Relaxed structures: Ba2MgCl4I2

Hydrostatic pressure was applied to Ba2MgCl4I2. The atoms and the lattice relaxed at each pressure.

Ba2MgCl4I2 (I4/mmm), at 0.5 GPa, relaxed in PBEsol (VASP):
{"group": "I4/mmm", "cell": {"a": 7.86, "c": 10.323}, "sites": [["Ba", "4d", 0, 0.5, 0.25], ["Cl", "8j", 0, 0.3028, 0.5], ["I", "4e", 0, 0, 0.2087], ["Mg", "2b", 0, 0, 0.5]]}

Ba2MgCl4I2 (I4/mmm), at 1 GPa, relaxed in PBEsol (VASP):
{"group": "I4/mmm", "cell": {"a": 7.792, "c": 10.298}, "sites": [["Ba", "4d", 0, 0.5, 0.25], ["Cl", "8j", 0, 0.3033, 0.5], ["I", "4e", 0, 0, 0.2071], ["Mg", "2b", 0, 0, 0.5]]}

Ba2MgCl4I2 (I4/mmm), at 1.5 GPa, relaxed in PBEsol (VASP):
{"group": "I4/mmm", "cell": {"a": 7.732, "c": 10.272}, "sites": [["Ba", "4d", 0, 0.5, 0.25], ["Cl", "8j", 0, 0.3038, 0.5], ["I", "4e", 0, 0, 0.2057], ["Mg", "2b", 0, 0, 0.5]]}

Ba2MgCl4I2 (I4/mmm), at 2 GPa, relaxed in PBEsol (VASP):
{"group": "I4/mmm", "cell": {"a": 7.678, "c": 10.247}, "sites": [["Ba", "4d", 0, 0.5, 0.25], ["Cl", "8j", 0, 0.3042, 0.5], ["I", "4e", 0, 0, 0.2044], ["Mg", "2b", 0, 0, 0.5]]}
